Relaxed structures: P63/mmc Tl(0001) on Fm-3m Rb2Te(111)

3 cells of Tl(0001) on 1 of Rb2Te(111), with [01-10] along [10-1]; the film is strained by −1.0% and −1.0% in the plane and +1.3% along its normal. The learned potential PET-MAD placed the film on the substrate, for up to three pairs of terminations. DFT then relaxed up to 6 Å on each side of the interface, with the rest of the substrate held and the rest of the film rigid, and the same atoms of each slab alone.

The interface (8 Rb, 4 Te and 15 Tl atoms), relaxed in r2SCAN+rVV10:
27
Lattice="6.0023 0 0 -3.0011 5.1981 0 0 0 44.8" pbc="T T F"
Rb -0.002 3.47 6.821
Te -0.002 0.004 8.002
Rb 3.005 1.74 9.269
Rb 0 0 11.704
Te 3.001 1.733 12.93
Rb 0 3.465 14.155
Rb 3.001 1.733 16.605
Te 0 3.465 17.831
Rb 0 0 19.056
Rb 0.01 3.479 21.52
Te 0.013 0.017 22.695
Rb 3.015 1.752 23.712
Tl 0.067 0.035 26.187
Tl 0.054 3.544 26.577
Tl 3.098 1.813 27.127
Tl 0.849 1.668 29.46
Tl -1.978 3.504 29.647
Tl 1.007 5.058 29.565
Tl 0.082 0.121 32.377
Tl 3.083 1.854 32.377
Tl 0.082 3.587 32.377
Tl 4.084 0.117 35.173
Tl 1.083 1.849 35.173
Tl -1.919 3.582 35.173
Tl 0.081 0.117 38.007
Tl 3.082 1.85 38.007
Tl 0.081 3.583 38.007

The slab of Fm-3m Rb2Te(111) alone (8 Rb and 4 Te atoms), relaxed in r2SCAN+rVV10:
12
Lattice="6.0023 0 0 -3.0011 5.1981 0 0 0 30.24" pbc="T T F"
Rb -0.002 3.47 6.567
Te -0.002 0.004 7.748
Rb 3.005 1.74 9.015
Rb 0 0 11.45
Te 3.001 1.733 12.676
Rb 0 3.465 13.901
Rb 3.001 1.733 16.351
Te 0 3.465 17.576
Rb 0 0 18.802
Rb 0.012 3.457 21.226
Te -2.992 5.187 22.496
Rb 3.012 1.718 23.673

The strained slab of P63/mmc Tl(0001) alone (15 Tl atoms), relaxed in r2SCAN+rVV10:
15
Lattice="6.0023 0 0 -3.0011 5.1981 0 0 0 25.6" pbc="T T F"
Tl 0.018 0.084 7.155
Tl 3.02 1.816 7.154
Tl 0.019 3.549 7.154
Tl 0.944 1.684 10.003
Tl 3.945 3.417 10.003
Tl 0.944 5.15 10.003
Tl -0.001 0.048 12.8
Tl 3 1.781 12.8
Tl -0.001 3.513 12.8
Tl 4.001 0.043 15.596
Tl 1 1.776 15.596
Tl -2.001 3.509 15.596
Tl -0.002 0.044 18.431
Tl 2.999 1.777 18.431
Tl -0.002 3.509 18.431
